Relaxed structures from a DFT study of interstitial H near the interface of amorphous HfO2 on amorphous InGa3Zn2O8

They can include metastable forms and reference structures, such as a clean host or a free molecule. Learned potentials proposed many of the starting structures, and made any amorphous part.

A periodic cell (Ga30HHf40In10O160Zn20, charge -1), relaxed in r2SCAN:
261
Lattice="11 0 0 0 11 0 0 0 25.96" pbc="T T T"
O 6.117 8.459 0.041
Ga 0.868 4.741 0.258
O 0.574 1.323 0.473
Ga 1.78 9.41 0.569
O 4.299 0.004 0.694
O 4.454 5.736 0.755
O 0.429 8.154 0.894
O 3.382 8.457 0.925
Zn 4.774 1.904 0.979
O 10.208 5.83 1.024
In 9.753 2.468 1.107
O 7.688 9.971 1.275
Zn 7.276 0.85 1.684
O 1.796 5.513 1.704
O 7.154 5.857 1.678
Zn 7.044 7.966 1.734
In 9.78 9.822 1.81
Zn 5.677 4.586 2.031
O 1.068 10.387 1.999
Ga 4.501 9.76 2.088
Ga 1.403 1.31 2.176
O 3.161 2.03 2.205
O 6.189 2.634 2.16
Ga 0.479 6.783 2.282
O 8.966 7.809 2.342
O 0.602 3.087 2.397
O 9.327 0.861 2.485
Ga 8.867 5.621 2.519
In 3.443 6.767 2.47
O 8.895 3.732 2.578
Zn 2.636 3.841 2.734
O 5.215 8.068 2.866
O 5.787 0.052 2.989
O 1.697 7.84 3.183
O 4.235 4.906 3.396
O 3.367 10.15 3.51
Zn 7.525 2.878 3.609
O 10.568 5.842 3.614
Zn 4.076 1.004 3.702
Ga 1.52 9.649 3.744
Ga 0.152 4.111 3.907
O 10.301 9.637 3.998
O 1.168 0.786 4.095
O 8.13 6.055 4.275
In 10.076 0.795 4.502
In 9.046 7.945 4.483
Ga 6.747 10.64 4.477
O 1.889 4.278 4.602
Ga 5.436 7.869 4.717
O 7.082 8.875 4.73
O 3.465 6.904 4.896
O 8.02 0.957 4.957
O 10.238 2.976 5.037
O 6.617 3.537 5.126
Ga 3.466 5.056 5.18
O 3.692 1.971 5.267
Ga 7.203 5.184 5.55
O 1.619 9.327 5.612
O 5.872 6.419 5.732
O 5.861 0.236 5.984
In 1.909 1.262 6.023
Ga 2.75 8.025 6.144
Zn 5.062 2.898 6.176
O 4.566 8.685 6.366
O 9.722 7.898 6.456
O 10.807 0.332 6.566
Zn 10.99 9.327 6.665
Ga 7.443 1.105 6.769
Ga 10.439 3.398 6.805
O 4.07 4.52 6.858
Ga 4.735 10.377 7.12
O 1.054 2.66 7.323
O 10.53 5.144 7.305
O 7.934 5.189 7.274
O 3.031 0.026 7.404
Zn 5.65 7.232 7.422
O 6.303 2.317 7.585
O 9.084 2.316 7.575
Ga 9.117 6.612 7.622
O 2.034 7.418 7.725
O 8.3 10.754 7.793
Ga 9.917 0.63 8.209
O 7.398 7.641 8.239
Zn 0.93 5.87 8.287
O 5.766 10.396 8.631
In 7.689 3.602 8.672
O 0.388 9.806 8.659
Ga 4.201 4.658 8.787
O 4.544 6.648 8.896
Ga 7.441 9.415 8.862
Ga 2.188 10.33 8.894
Zn 1.764 2.655 9.028
Zn 5.455 1.536 9.188
O 3.764 2.861 9.161
O 10.201 6.897 9.215
Ga 2.849 7.382 9.463
O 6.01 4.613 9.594
O 2.368 5.456 9.612
O 3.454 9.173 9.576
O 1.941 0.768 9.969
O 9.908 0.998 10.04
Ga 10.718 8.684 10.015
O 7.177 2.038 10.083
O 8.944 9.323 10.13
In 6.325 6.636 10.194
O 8.867 4.155 10.438
O 6.425 8.827 10.492
O 1.336 7.83 10.61
Ga 9.559 5.865 10.681
Ga 4.865 9.891 10.667
O 4.835 0.714 10.796
O 1.135 3.136 10.768
Ga 8.307 0.926 11.017
Zn 0.487 0.438 11.144
In 3.296 1.993 11.22
O 8.15 6.851 11.188
Ga 1.842 4.796 11.432
Zn 7.209 3.468 11.533
O 3.544 4.02 11.705
O 10.972 5.317 11.698
Ga 7.958 8.799 11.692
O 5.063 6.688 11.862
O 0.075 9.596 11.863
In 10.258 3.149 12.034
O 7.699 10.672 12.213
O 4.515 9.378 12.384
O 8.331 2.104 12.501
Ga 4.732 5.067 12.537
Ga 1.127 8.033 12.502
O 10.947 1.285 12.805
O 2.107 6.313 12.831
O 2.772 0.916 12.917
O 6.257 4.154 12.964
Zn 5.688 8.064 13.18
O 1.271 3.707 13.333
O 10.581 7.392 13.413
O 7.593 8.232 13.382
Zn 10.361 10.411 13.468
Zn 3.454 10.216 13.638
O 9.699 4.196 13.829
Hf 0.248 5.508 13.893
Hf 7.402 0.804 14.087
Hf 1.525 1.912 14.109
O 2.099 8.62 14.053
O 4.318 5.243 14.387
Zn 8.907 7.411 14.537
O 5.708 2.032 14.686
Hf 3.177 6.922 14.711
O 8.923 10.678 14.732
Hf 5.785 4.026 15.039
O 4.915 7.944 14.952
O 0.561 10.858 15.037
O 6.117 10.615 15.246
O 8.429 2.132 15.344
O 1.666 5.662 15.385
O 2.986 2.405 15.489
O 3.306 10.565 15.533
O 7.376 5.053 15.601
O 10.083 5.933 15.637
O 0.315 2.275 15.724
Hf 9.178 4.052 15.854
Hf 9.929 0.865 16.105
Hf 4.596 0.995 16.107
O 7.928 7.848 16.147
Hf 1.552 9.475 16.151
Hf 6.159 8.86 16.409
O 2.709 7.696 16.583
O 10.994 8.111 16.665
O 5.415 3.954 17.008
Hf 1.823 3.011 17.145
O 10.971 4.13 17.11
Hf 0.697 6.22 17.111
O 5.477 7.192 17.54
O 10.143 10.385 17.462
O 5.963 1.221 17.582
Hf 9.138 8.501 17.707
O 8.45 4.271 17.755
Hf 6.873 5.644 17.792
O 7.499 9.711 17.849
O 9.518 1.828 17.883
O 3.516 1.891 17.872
O 4.929 9.724 17.895
O 2.107 10.107 17.894
O 2.198 4.831 18.024
Hf 3.684 8.07 18.427
O 1.074 1.784 18.526
O 8.254 6.862 18.679
Hf 5.3 2.855 18.79
O 10.744 5.765 18.928
O 1.653 7.506 18.924
Hf 10.068 3.644 18.952
Hf 6.382 10.928 19.185
Hf 10.029 0.376 19.252
Hf 2.693 0.511 19.292
O 6.083 4.793 19.398
O 10.124 8.516 19.488
O 3.829 6.461 19.659
O 6.929 2.131 19.792
Hf 1.753 5.616 19.936
O 4.652 0.929 19.955
O 3.22 9.431 20.067
O 8.302 10.813 20.102
O 0.753 10.859 20.219
O 0.753 3.848 20.343
O 9.884 2.049 20.427
O 4.228 3.425 20.438
O 8.909 4.559 20.352
Hf 9.442 6.559 20.477
Hf 0.999 8.795 20.469
O 6.069 9.707 20.845
O 2.438 1.56 21.118
Hf 4.72 5.329 21.176
O 0.396 6.905 21.156
Hf 7.601 3.287 21.299
O 7.975 7.69 21.299
Hf 0.612 2.144 21.497
O 2.657 5.593 21.725
Hf 7.995 9.623 21.773
Hf 4.298 9.008 21.881
O 10.17 9.437 21.877
Hf 4.264 1.995 22.01
O 6.612 4.919 21.981
O 5.232 7.169 22.023
O 2.238 8.4 22.108
O 6.272 2.155 22.534
O 4.296 10.941 22.526
H 0.273 5.262 22.553
O 9.046 5.85 22.605
O 8.805 2.816 22.858
O 4.228 3.947 22.901
Hf 7.18 6.698 23.001
Hf 1.485 6.644 23.075
O 0.46 0.792 23.204
O 0.672 3.226 23.161
O 6.987 8.764 23.409
O 8.604 10.718 23.472
Hf 9.956 4.347 23.664
Hf 10.572 10.085 23.68
O 3.252 1.687 24.029
O 0.267 8.161 23.966
O 4.157 8.898 24.024
Hf 7.189 2.324 24.425
O 3.044 6.277 24.396
O 5.755 5.968 24.493
Hf 4.018 10.849 24.575
O 6.115 0.327 24.742
Hf 1.332 1.984 24.707
O 0.331 5.804 24.724
Hf 4.092 4.444 24.784
O 8.104 4.101 24.855
O 8.294 6.989 24.874
O 1.96 10.437 25.032
Hf 7.456 9.876 25.113
O 5.478 3.054 25.424
Hf 4.534 7.417 25.351
O 10.686 3.448 25.471
Hf 10.141 7.357 25.455
O 9.598 9.475 25.507
O 2.341 3.697 25.55
Zn 7.273 5.524 25.769
O 8.214 1.448 25.935

A periodic cell (Ga30HHf40In10O160Zn20, charge +1), relaxed in r2SCAN:
261
Lattice="11 0 0 0 11 0 0 0 25.96" pbc="T T T"
Ga 0.894 4.843 0.203
O 0.624 1.303 0.376
Ga 1.814 9.322 0.552
O 4.514 5.726 0.729
O 0.659 7.909 0.713
O 4.277 10.978 0.651
O 3.471 8.454 0.92
Zn 4.742 1.883 0.99
O 10.252 5.782 0.958
In 9.7 2.429 1.1
O 7.654 9.954 1.346
Zn 7.243 0.854 1.723
O 1.832 5.473 1.709
O 7.186 5.865 1.698
Zn 7.086 7.958 1.798
In 9.749 9.847 1.846
O 0.987 10.313 1.915
Ga 1.379 1.275 2.127
O 6.202 2.608 2.131
Zn 5.715 4.572 2.101
Ga 4.495 9.768 2.099
O 3.136 2.007 2.176
Ga 0.491 6.749 2.266
O 9.093 7.791 2.282
O 0.56 3.012 2.382
O 9.302 0.866 2.479
Ga 8.888 5.564 2.531
In 3.453 6.759 2.481
O 8.855 3.691 2.563
Zn 2.64 3.818 2.716
O 5.226 8.069 2.86
O 5.743 0.052 2.996
O 1.673 7.849 3.145
O 4.241 4.896 3.379
O 3.308 10.158 3.455
Zn 7.528 2.825 3.648
O 10.574 5.774 3.564
Zn 4.029 0.993 3.713
Ga 1.473 9.652 3.73
Ga 0.175 4.054 3.893
O 1.156 0.739 4.045
O 10.284 9.652 3.995
O 8.144 6.066 4.256
In 10.071 0.806 4.517
In 9.075 7.938 4.473
Ga 6.741 10.645 4.471
O 1.905 4.256 4.566
Ga 5.458 7.88 4.711
O 7.114 8.881 4.662
O 8 0.991 4.927
O 3.452 6.895 4.863
O 10.236 2.963 5.037
O 6.571 3.57 5.086
Ga 3.468 5.049 5.171
O 3.671 1.962 5.269
Ga 7.207 5.191 5.537
O 1.614 9.321 5.59
O 5.882 6.431 5.716
O 5.868 0.23 5.979
In 1.894 1.225 6.018
Ga 2.756 8.026 6.121
Zn 5.049 2.894 6.178
O 4.575 8.689 6.329
O 9.742 7.89 6.439
O 10.814 0.326 6.547
Zn 0.009 9.315 6.683
Ga 7.448 1.104 6.771
Ga 10.445 3.398 6.809
O 4.072 4.527 6.846
Ga 4.739 10.372 7.119
O 1.055 2.644 7.312
O 10.539 5.146 7.296
O 7.943 5.188 7.252
O 3.031 0.009 7.392
Zn 5.66 7.229 7.415
O 6.31 2.325 7.568
O 9.087 2.311 7.564
Ga 9.123 6.614 7.613
O 2.041 7.436 7.707
O 8.32 10.751 7.769
Ga 9.932 0.628 8.207
O 7.411 7.646 8.223
Zn 0.934 5.886 8.275
O 5.784 10.405 8.614
In 7.695 3.61 8.664
O 0.389 9.835 8.653
Ga 4.211 4.669 8.782
Ga 7.452 9.42 8.849
O 4.554 6.657 8.885
Ga 2.198 10.339 8.901
Zn 1.775 2.663 9.016
O 3.775 2.871 9.146
Zn 5.467 1.541 9.177
O 10.21 6.913 9.2
Ga 2.859 7.396 9.445
O 6.021 4.625 9.589
O 2.375 5.472 9.597
O 3.471 9.181 9.562
O 1.955 0.781 9.971
O 9.916 1.019 10.037
Ga 10.723 8.702 10.008
O 7.183 2.053 10.077
O 8.952 9.344 10.122
In 6.338 6.648 10.187
O 8.875 4.171 10.431
O 6.435 8.838 10.48
O 1.345 7.856 10.593
Ga 9.568 5.883 10.667
Ga 4.875 9.896 10.663
O 4.848 0.717 10.784
O 1.143 3.151 10.758
Ga 8.312 0.94 11.009
Zn 0.493 0.465 11.141
In 3.319 2.008 11.204
O 8.163 6.87 11.183
Ga 1.855 4.816 11.407
Zn 7.219 3.484 11.528
O 3.554 4.038 11.684
O 10.987 5.339 11.682
Ga 7.964 8.817 11.68
O 5.084 6.703 11.861
O 0.094 9.626 11.856
In 10.27 3.162 12.006
O 7.706 10.692 12.213
O 4.516 9.38 12.377
O 8.348 2.12 12.496
Ga 4.743 5.082 12.517
Ga 1.151 8.068 12.486
O 10.98 1.313 12.819
O 2.123 6.349 12.816
O 2.82 0.963 12.934
O 6.26 4.157 12.968
Zn 5.698 8.078 13.18
O 1.297 3.748 13.324
O 10.602 7.431 13.395
O 7.598 8.261 13.371
Zn 10.382 10.428 13.467
Zn 3.471 10.245 13.621
O 9.718 4.218 13.809
Hf 0.26 5.544 13.859
Hf 7.426 0.824 14.076
Hf 1.558 1.966 14.091
O 2.118 8.646 14.058
O 4.313 5.259 14.37
Zn 8.936 7.479 14.507
O 5.735 2.048 14.687
Hf 3.191 6.943 14.693
O 8.936 10.703 14.736
Hf 5.764 4.04 15.02
O 4.927 7.966 14.963
O 0.546 10.83 15.055
O 8.469 2.165 15.338
O 6.131 10.638 15.268
O 1.677 5.684 15.356
O 3.03 2.459 15.495
O 3.332 10.589 15.526
O 7.342 5.092 15.599
O 10.089 5.983 15.612
O 0.394 2.233 15.751
Hf 9.155 4.116 15.804
Hf 9.945 0.884 16.104
Hf 4.604 1.024 16.089
O 7.959 7.938 16.119
Hf 1.593 9.495 16.136
Hf 6.168 8.883 16.409
O 2.709 7.685 16.597
O 0.014 8.151 16.678
O 5.433 3.95 17.023
Hf 1.83 3.024 17.142
O 10.967 4.147 17.059
Hf 0.715 6.25 17.056
O 5.481 7.176 17.533
O 10.123 10.421 17.503
O 5.928 1.2 17.611
O 8.452 4.295 17.727
Hf 9.147 8.546 17.681
Hf 6.833 5.616 17.779
O 3.49 1.907 17.893
O 9.514 1.857 17.896
O 7.499 9.732 17.884
O 2.161 10.135 17.887
O 2.201 4.852 18.014
O 4.958 9.688 17.962
Hf 3.7 8.074 18.427
O 1.034 1.832 18.57
O 8.238 6.884 18.625
Hf 5.275 2.841 18.79
Hf 10.06 3.662 18.896
O 10.772 5.783 18.875
O 1.668 7.525 18.97
Hf 6.391 10.926 19.212
Hf 10.052 0.438 19.263
Hf 2.65 0.537 19.31
O 6.08 4.77 19.427
O 10.146 8.465 19.499
O 3.853 6.469 19.701
O 6.913 2.088 19.781
Hf 1.784 5.637 19.917
O 4.612 0.932 19.997
O 3.226 9.413 20.105
O 8.346 10.809 20.127
O 0.768 10.813 20.166
O 0.715 3.929 20.336
O 8.862 4.565 20.284
Hf 9.467 6.559 20.295
O 4.189 3.444 20.431
O 9.817 2.109 20.491
Hf 0.992 8.792 20.501
O 6.135 9.73 20.945
O 2.347 1.637 21.147
Hf 4.759 5.301 21.167
O 0.422 6.833 21.233
Hf 7.638 3.234 21.257
O 8.089 7.676 21.34
Hf 0.539 2.323 21.548
O 2.659 5.59 21.751
Hf 8.113 9.633 21.811
Hf 4.353 9.058 21.859
O 10.266 9.506 21.902
Hf 4.206 2.002 21.992
O 6.711 4.922 21.982
O 5.296 7.173 22.039
O 2.263 8.459 22.193
O 9.366 5.796 22.423
O 6.241 2.136 22.489
O 4.205 10.956 22.516
H 9.848 6.556 22.785
O 4.267 3.974 22.898
Hf 7.148 6.713 22.935
O 8.677 2.904 22.976
Hf 1.647 6.757 23.078
O 0.426 0.918 23.23
O 0.454 3.467 23.165
O 7.234 8.697 23.517
O 8.683 10.75 23.506
Hf 10.659 10.13 23.736
O 0.16 8.113 23.885
O 3.165 1.698 24.025
Hf 9.636 4.351 24.024
O 4.299 8.908 24.017
Hf 7.07 2.176 24.416
O 3.115 6.363 24.406
O 0.317 5.771 24.541
O 5.806 5.949 24.471
O 8.538 6.369 24.639
Hf 3.905 10.838 24.557
O 6.049 0.296 24.66
Hf 1.269 2.155 24.666
Hf 4.133 4.477 24.789
O 1.896 10.226 24.926
O 8.058 3.817 25.231
Hf 7.496 9.98 25.178
O 5.41 2.987 25.391
Hf 4.641 7.453 25.385
O 2.333 3.806 25.474
Hf 10.156 7.344 25.452
O 10.686 3.467 25.553
O 9.606 9.386 25.55
Zn 7.185 5.433 25.811
O 8.181 1.19 25.867
O 6.328 8.351 25.951

A periodic cell (Ga30HHf40In10O160Zn20, net moment 1 μB), relaxed in r2SCAN:
261
Lattice="11 0 0 0 11 0 0 0 25.96" pbc="T T T"
Ga 0.891 4.833 0.207
O 0.632 1.299 0.364
Ga 1.817 9.315 0.547
O 4.272 10.974 0.638
O 4.515 5.714 0.708
O 0.675 7.889 0.691
O 10.254 5.769 0.949
O 3.476 8.449 0.909
Zn 4.749 1.876 0.997
In 9.701 2.428 1.102
O 7.655 9.95 1.334
Zn 7.253 0.85 1.729
O 1.835 5.469 1.703
O 7.184 5.865 1.693
Zn 7.088 7.958 1.8
In 9.752 9.844 1.846
O 0.988 10.306 1.901
Ga 1.38 1.272 2.124
O 6.212 2.603 2.12
Zn 5.73 4.562 2.123
Ga 4.497 9.765 2.095
O 3.137 2.005 2.167
Ga 0.493 6.747 2.261
O 9.105 7.784 2.259
O 0.557 3.013 2.368
O 9.3 0.864 2.471
Ga 8.886 5.562 2.531
In 3.453 6.757 2.488
O 8.85 3.691 2.556
Zn 2.649 3.813 2.716
O 5.229 8.064 2.85
O 5.74 0.048 2.987
O 1.673 7.852 3.131
O 4.245 4.897 3.373
O 3.304 10.154 3.444
O 10.576 5.771 3.556
Zn 4.027 0.987 3.713
Zn 7.541 2.802 3.656
Ga 1.469 9.652 3.729
Ga 0.177 4.05 3.89
O 1.158 0.738 4.033
O 10.294 9.647 3.985
O 8.143 6.07 4.248
In 10.074 0.802 4.521
In 9.082 7.938 4.472
Ga 6.742 10.648 4.466
O 1.908 4.251 4.557
O 7.12 8.881 4.646
Ga 5.464 7.885 4.708
O 7.998 1.002 4.919
O 3.442 6.889 4.861
O 10.232 2.966 5.033
O 6.56 3.578 5.066
Ga 3.471 5.044 5.175
O 3.675 1.965 5.262
Ga 7.207 5.192 5.531
O 1.615 9.317 5.588
O 5.878 6.431 5.711
O 5.875 0.223 5.983
In 1.897 1.229 6.019
Ga 2.756 8.023 6.124
Zn 5.054 2.894 6.172
O 4.576 8.686 6.328
O 9.741 7.897 6.443
O 10.819 0.331 6.55
Zn 0.01 9.32 6.687
Ga 7.454 1.105 6.772
Ga 10.446 3.401 6.807
O 4.072 4.523 6.852
Ga 4.74 10.369 7.121
O 1.065 2.664 7.308
O 7.933 5.191 7.251
O 10.535 5.154 7.286
O 3.034 0.012 7.399
Zn 5.66 7.228 7.413
O 6.31 2.326 7.567
O 9.092 2.312 7.57
Ga 9.124 6.612 7.61
O 2.042 7.436 7.716
O 8.322 10.753 7.781
Ga 9.937 0.631 8.218
O 7.408 7.644 8.235
Zn 0.939 5.881 8.265
O 5.779 10.403 8.625
In 7.697 3.611 8.662
O 0.387 9.839 8.662
Ga 4.213 4.661 8.786
O 4.557 6.648 8.89
Ga 7.454 9.421 8.855
Ga 2.199 10.338 8.903
Zn 1.769 2.654 9.019
Zn 5.467 1.529 9.174
O 3.774 2.863 9.157
O 10.211 6.91 9.204
Ga 2.861 7.392 9.452
O 6.023 4.612 9.62
O 2.373 5.469 9.604
O 3.47 9.179 9.575
O 1.96 0.776 9.985
Ga 10.723 8.694 10.007
O 9.913 1.026 10.057
O 7.182 2.047 10.074
O 8.954 9.344 10.135
In 6.344 6.647 10.185
O 8.877 4.165 10.444
O 6.437 8.837 10.493
O 1.344 7.855 10.604
Ga 9.569 5.881 10.666
Ga 4.876 9.894 10.666
O 4.865 0.716 10.803
O 1.135 3.146 10.765
Ga 8.301 0.932 11.012
Zn 0.49 0.463 11.149
In 3.328 2.003 11.202
O 8.166 6.865 11.199
Ga 1.85 4.811 11.4
Zn 7.196 3.482 11.512
O 3.547 4.034 11.697
O 10.988 5.341 11.69
Ga 7.966 8.809 11.687
O 5.088 6.702 11.866
O 0.099 9.629 11.872
In 10.254 3.154 11.991
O 7.707 10.685 12.227
O 4.511 9.378 12.384
O 8.325 2.116 12.505
Ga 4.743 5.08 12.513
Ga 1.15 8.072 12.491
O 10.977 1.319 12.836
O 2.123 6.355 12.828
O 2.824 0.969 12.943
O 6.256 4.152 12.975
Zn 5.695 8.078 13.18
O 1.307 3.757 13.332
O 10.605 7.432 13.41
O 7.593 8.26 13.383
Zn 10.373 10.426 13.47
Zn 3.466 10.248 13.622
O 9.723 4.207 13.812
Hf 0.259 5.541 13.857
Hf 7.426 0.825 14.073
Hf 1.56 1.979 14.084
O 2.118 8.647 14.07
O 4.309 5.255 14.372
Zn 8.936 7.48 14.507
O 5.736 2.042 14.689
Hf 3.188 6.937 14.692
O 8.927 10.699 14.744
Hf 5.756 4.034 15.017
O 4.924 7.961 14.968
O 0.528 10.806 15.066
O 8.475 2.163 15.342
O 6.123 10.633 15.272
O 1.675 5.679 15.358
O 3.039 2.465 15.499
O 3.325 10.591 15.531
O 7.334 5.088 15.6
O 10.086 5.98 15.615
O 0.411 2.209 15.759
Hf 9.147 4.116 15.799
Hf 9.946 0.876 16.105
Hf 4.603 1.019 16.089
O 7.956 7.931 16.122
Hf 1.593 9.485 16.133
Hf 6.165 8.878 16.406
O 2.707 7.673 16.601
O 0.011 8.144 16.685
O 5.432 3.942 17.026
Hf 1.832 3.014 17.142
O 10.964 4.135 17.053
Hf 0.712 6.243 17.055
O 5.479 7.169 17.537
O 10.111 10.414 17.508
O 5.927 1.193 17.612
O 8.449 4.288 17.727
Hf 9.143 8.538 17.683
Hf 6.829 5.608 17.779
O 9.514 1.849 17.899
O 3.49 1.898 17.895
O 7.494 9.722 17.887
O 2.16 10.124 17.89
O 2.197 4.844 18.013
O 4.955 9.681 17.962
Hf 3.697 8.066 18.427
O 1.034 1.82 18.572
O 8.235 6.875 18.625
Hf 5.274 2.833 18.791
Hf 10.059 3.654 18.891
O 10.769 5.774 18.871
O 1.666 7.518 18.971
Hf 6.39 10.919 19.213
Hf 10.054 0.431 19.265
Hf 2.651 0.526 19.31
O 6.078 4.762 19.428
O 10.144 8.456 19.499
O 3.849 6.459 19.7
O 6.914 2.081 19.777
Hf 1.782 5.629 19.916
O 4.613 0.924 19.995
O 3.226 9.405 20.106
O 8.347 10.803 20.126
O 0.769 10.804 20.167
O 0.714 3.921 20.329
O 8.861 4.558 20.282
Hf 9.466 6.55 20.295
O 4.187 3.436 20.43
O 9.815 2.103 20.491
Hf 0.99 8.783 20.503
O 6.136 9.723 20.945
O 2.348 1.631 21.143
Hf 4.756 5.293 21.172
O 0.421 6.822 21.229
Hf 7.637 3.228 21.256
O 8.087 7.667 21.333
Hf 0.539 2.315 21.545
O 2.655 5.579 21.749
Hf 8.117 9.623 21.809
Hf 4.353 9.05 21.86
O 10.271 9.495 21.898
Hf 4.204 1.998 21.996
O 6.711 4.915 21.979
O 5.297 7.166 22.032
O 2.261 8.448 22.19
O 9.365 5.79 22.418
O 6.24 2.128 22.48
O 4.203 10.949 22.509
H 9.848 6.55 22.783
O 4.269 3.971 22.897
Hf 7.15 6.705 22.936
O 8.675 2.9 22.971
Hf 1.645 6.745 23.081
O 0.424 0.912 23.223
O 0.451 3.464 23.155
O 7.24 8.689 23.509
O 8.689 10.742 23.495
Hf 10.666 10.119 23.736
O 0.155 8.099 23.877
O 3.162 1.69 24.014
Hf 9.633 4.348 24.025
O 4.301 8.901 24.01
Hf 7.068 2.167 24.413
O 3.119 6.36 24.395
O 0.315 5.76 24.535
O 5.811 5.944 24.461
O 6.047 0.285 24.644
O 8.54 6.354 24.633
Hf 3.901 10.83 24.554
Hf 1.267 2.152 24.66
Hf 4.136 4.473 24.797
O 1.89 10.211 24.911
O 8.054 3.809 25.227
Hf 7.499 9.979 25.175
O 5.408 2.974 25.378
Hf 4.645 7.446 25.387
O 10.684 3.457 25.544
O 2.33 3.803 25.462
Hf 10.154 7.337 25.455
O 9.61 9.379 25.536
O 8.181 1.175 25.848
Zn 7.18 5.424 25.813
O 6.334 8.345 25.939
